Relaxed structures from a DFT study of CF3 adsorbed on bare Mo(110)

They can include metastable forms and reference structures, such as a clean host or a free molecule. Learned potentials proposed many of the starting structures, and made any amorphous part.

A slab (CF3Mo64), relaxed in r2SCAN+rVV10 with the first 32 atoms held:
68
Lattice="10.8912 0 0 -3.6304 10.2683 0 0 0 24" pbc="T T F"
Mo 0.908 1.284 5
Mo 3.63 1.284 5
Mo 6.353 1.284 5
Mo 9.076 1.284 5
Mo 0 3.851 5
Mo 2.723 3.851 5
Mo 5.446 3.851 5
Mo 8.168 3.851 5
Mo -0.908 6.418 5
Mo 1.815 6.418 5
Mo 4.538 6.418 5
Mo 7.261 6.418 5
Mo -1.815 8.985 5
Mo 0.908 8.985 5
Mo 3.63 8.985 5
Mo 6.353 8.985 5
Mo 0 0 7.223
Mo 2.723 0 7.223
Mo 5.446 0 7.223
Mo 8.168 0 7.223
Mo -0.908 2.567 7.223
Mo 1.815 2.567 7.223
Mo 4.538 2.567 7.223
Mo 7.261 2.567 7.223
Mo -1.815 5.134 7.223
Mo 0.908 5.134 7.223
Mo 3.63 5.134 7.223
Mo 6.353 5.134 7.223
Mo -2.723 7.701 7.223
Mo 0 7.701 7.223
Mo 2.723 7.701 7.223
Mo 5.446 7.701 7.223
Mo 6.354 1.283 9.45
Mo 8.169 3.852 9.447
Mo 0.907 8.984 9.447
Mo 0.91 1.278 9.455
Mo 3.624 1.287 9.453
Mo 9.074 1.283 9.458
Mo -0.003 3.844 9.453
Mo 2.711 3.859 9.474
Mo 5.441 3.855 9.453
Mo -0.9 6.412 9.45
Mo 1.82 6.423 9.453
Mo 4.545 6.417 9.456
Mo 7.261 6.417 9.455
Mo -1.814 8.985 9.454
Mo 3.63 8.987 9.458
Mo 6.353 8.985 9.461
Mo 5.441 0.003 11.587
Mo 1.829 2.545 11.619
Mo 4.564 2.549 11.567
Mo 7.257 2.57 11.587
Mo 9.959 2.562 11.565
Mo -1.808 5.128 11.587
Mo 3.657 5.129 11.618
Mo 6.359 5.135 11.58
Mo -2.716 7.696 11.584
Mo 0.008 7.697 11.587
Mo 2.72 7.727 11.565
Mo 5.456 7.712 11.587
Mo -0.906 10.262 11.58
Mo 4.541 10.266 11.588
Mo 7.255 10.255 11.587
Mo 0.888 5.149 11.658
C 1.684 4.587 13.658
F 1.778 3.172 13.898
F 3.047 4.97 13.901
F 1.04 5.041 14.73

A slab (CF3Mo64), relaxed in r2SCAN+rVV10 with the first 32 atoms held:
68
Lattice="10.8912 0 0 -3.6304 10.2683 0 0 0 24" pbc="T T F"
Mo 0.908 1.284 5
Mo 3.63 1.284 5
Mo 6.353 1.284 5
Mo 9.076 1.284 5
Mo 0 3.851 5
Mo 2.723 3.851 5
Mo 5.446 3.851 5
Mo 8.168 3.851 5
Mo -0.908 6.418 5
Mo 1.815 6.418 5
Mo 4.538 6.418 5
Mo 7.261 6.418 5
Mo -1.815 8.985 5
Mo 0.908 8.985 5
Mo 3.63 8.985 5
Mo 6.353 8.985 5
Mo 0 0 7.223
Mo 2.723 0 7.223
Mo 5.446 0 7.223
Mo 8.168 0 7.223
Mo -0.908 2.567 7.223
Mo 1.815 2.567 7.223
Mo 4.538 2.567 7.223
Mo 7.261 2.567 7.223
Mo -1.815 5.134 7.223
Mo 0.908 5.134 7.223
Mo 3.63 5.134 7.223
Mo 6.353 5.134 7.223
Mo -2.723 7.701 7.223
Mo 0 7.701 7.223
Mo 2.723 7.701 7.223
Mo 5.446 7.701 7.223
Mo 0.908 1.284 9.447
Mo 4.537 6.417 9.447
Mo 6.354 8.984 9.45
Mo 3.627 1.277 9.453
Mo 6.341 1.292 9.474
Mo 9.071 1.288 9.453
Mo 0 3.85 9.455
Mo 2.73 3.845 9.45
Mo 8.175 3.85 9.455
Mo 5.451 3.855 9.453
Mo -0.908 6.418 9.461
Mo 1.816 6.417 9.455
Mo 7.261 6.42 9.458
Mo -1.818 8.984 9.458
Mo 0.91 8.979 9.455
Mo 3.624 8.988 9.453
Mo 10.887 0.003 11.587
Mo -0.902 2.568 11.58
Mo 1.822 2.56 11.588
Mo 7.287 2.561 11.62
Mo -1.804 5.144 11.587
Mo 0.915 5.129 11.584
Mo 3.639 5.13 11.588
Mo 6.351 5.159 11.565
Mo -2.72 7.699 11.588
Mo -0.006 7.688 11.587
Mo 2.724 7.695 11.58
Mo 5.441 7.704 11.587
Mo 1.83 10.245 11.619
Mo 4.563 10.25 11.567
Mo -0.932 10.263 11.565
Mo 4.518 2.581 11.658
C 5.312 2.018 13.659
F 5.406 0.604 13.899
F 6.678 2.401 13.898
F 4.672 2.472 14.732

A slab (CF3Mo64), relaxed in rev-vdW-DF2 with the first 32 atoms held:
68
Lattice="10.9054 0 0 -3.6351 10.2817 0 0 0 24.0312" pbc="T T F"
Mo 0.909 1.286 5.007
Mo 3.635 1.286 5.007
Mo 6.361 1.286 5.007
Mo 9.088 1.286 5.007
Mo 0 3.856 5.007
Mo 2.727 3.856 5.007
Mo 5.453 3.856 5.007
Mo 8.179 3.856 5.007
Mo -0.909 6.426 5.007
Mo 1.817 6.426 5.007
Mo 4.544 6.426 5.007
Mo 7.27 6.426 5.007
Mo -1.817 8.997 5.007
Mo 0.909 8.997 5.007
Mo 3.635 8.997 5.007
Mo 6.361 8.997 5.007
Mo 0 0 7.232
Mo 2.727 0 7.232
Mo 5.453 0 7.232
Mo 8.179 0 7.232
Mo -0.909 2.57 7.232
Mo 1.817 2.57 7.232
Mo 4.544 2.57 7.232
Mo 7.27 2.57 7.232
Mo -1.817 5.141 7.232
Mo 0.909 5.141 7.232
Mo 3.635 5.141 7.232
Mo 6.361 5.141 7.232
Mo -2.727 7.711 7.232
Mo 0 7.711 7.232
Mo 2.727 7.711 7.232
Mo 5.453 7.711 7.232
Mo 0.912 1.28 9.467
Mo 3.628 1.288 9.463
Mo 6.363 1.284 9.46
Mo 9.086 1.284 9.468
Mo -0.003 3.85 9.463
Mo 2.713 3.865 9.486
Mo 5.447 3.861 9.463
Mo 8.179 3.856 9.458
Mo -0.9 6.42 9.461
Mo 1.822 6.431 9.463
Mo 4.55 6.425 9.467
Mo 7.271 6.425 9.465
Mo -1.817 8.996 9.465
Mo 0.908 8.996 9.458
Mo 3.635 8.998 9.468
Mo 6.361 8.997 9.471
Mo 5.449 0.003 11.6
Mo 1.833 2.548 11.629
Mo 4.569 2.553 11.579
Mo 7.266 2.573 11.6
Mo 9.974 2.563 11.578
Mo -1.81 5.134 11.601
Mo 3.663 5.135 11.628
Mo 6.37 5.142 11.594
Mo -2.719 7.706 11.596
Mo 0.009 7.707 11.601
Mo 2.726 7.736 11.578
Mo 5.463 7.722 11.601
Mo -0.907 10.273 11.594
Mo 4.547 10.279 11.602
Mo 7.264 10.268 11.601
Mo 0.887 5.157 11.673
C 1.666 4.607 13.688
F 1.76 3.178 13.935
F 3.042 4.994 13.937
F 1.015 5.066 14.767

A slab (CF3Mo64), relaxed in vdW-DF2 with the first 32 atoms held:
68
Lattice="11.1831 0 0 -3.7277 10.5435 0 0 0 24.6432" pbc="T T F"
Mo 0.932 1.318 5.134
Mo 3.727 1.318 5.134
Mo 6.523 1.318 5.134
Mo 9.319 1.318 5.134
Mo 0 3.954 5.134
Mo 2.796 3.954 5.134
Mo 5.592 3.954 5.134
Mo 8.387 3.954 5.134
Mo -0.932 6.59 5.134
Mo 1.864 6.59 5.134
Mo 4.66 6.59 5.134
Mo 7.456 6.59 5.134
Mo -1.864 9.226 5.134
Mo 0.932 9.226 5.134
Mo 3.727 9.226 5.134
Mo 6.523 9.226 5.134
Mo 0 0 7.417
Mo 2.796 0 7.417
Mo 5.592 0 7.417
Mo 8.387 0 7.417
Mo -0.932 2.636 7.417
Mo 1.864 2.636 7.417
Mo 4.66 2.636 7.417
Mo 7.456 2.636 7.417
Mo -1.864 5.272 7.417
Mo 0.932 5.272 7.417
Mo 3.727 5.272 7.417
Mo 6.523 5.272 7.417
Mo -2.796 7.907 7.417
Mo 0 7.907 7.417
Mo 2.796 7.907 7.417
Mo 5.592 7.907 7.417
Mo 0.937 1.312 9.712
Mo 3.721 1.322 9.707
Mo 6.525 1.317 9.704
Mo 9.318 1.317 9.713
Mo -0.002 3.95 9.71
Mo 2.78 3.965 9.738
Mo 5.586 3.958 9.707
Mo 8.386 3.956 9.701
Mo -0.922 6.582 9.704
Mo 1.867 6.593 9.71
Mo 4.667 6.587 9.712
Mo 7.456 6.588 9.709
Mo -1.863 9.225 9.709
Mo 0.93 9.226 9.701
Mo 3.728 9.227 9.713
Mo 6.523 9.226 9.717
Mo 5.585 0.004 11.896
Mo 1.884 2.598 11.922
Mo 4.688 2.616 11.879
Mo 7.449 2.641 11.896
Mo 10.223 2.623 11.871
Mo -1.854 5.265 11.9
Mo 3.771 5.266 11.921
Mo 6.53 5.274 11.893
Mo -2.786 7.901 11.892
Mo 0.009 7.901 11.9
Mo 2.799 7.939 11.871
Mo 5.603 7.923 11.898
Mo -0.933 10.536 11.892
Mo 4.665 10.54 11.9
Mo 7.445 10.528 11.898
Mo 0.884 5.306 11.985
C 1.652 4.764 14.062
F 1.76 3.297 14.29
F 3.069 5.151 14.293
F 1.026 5.205 15.178
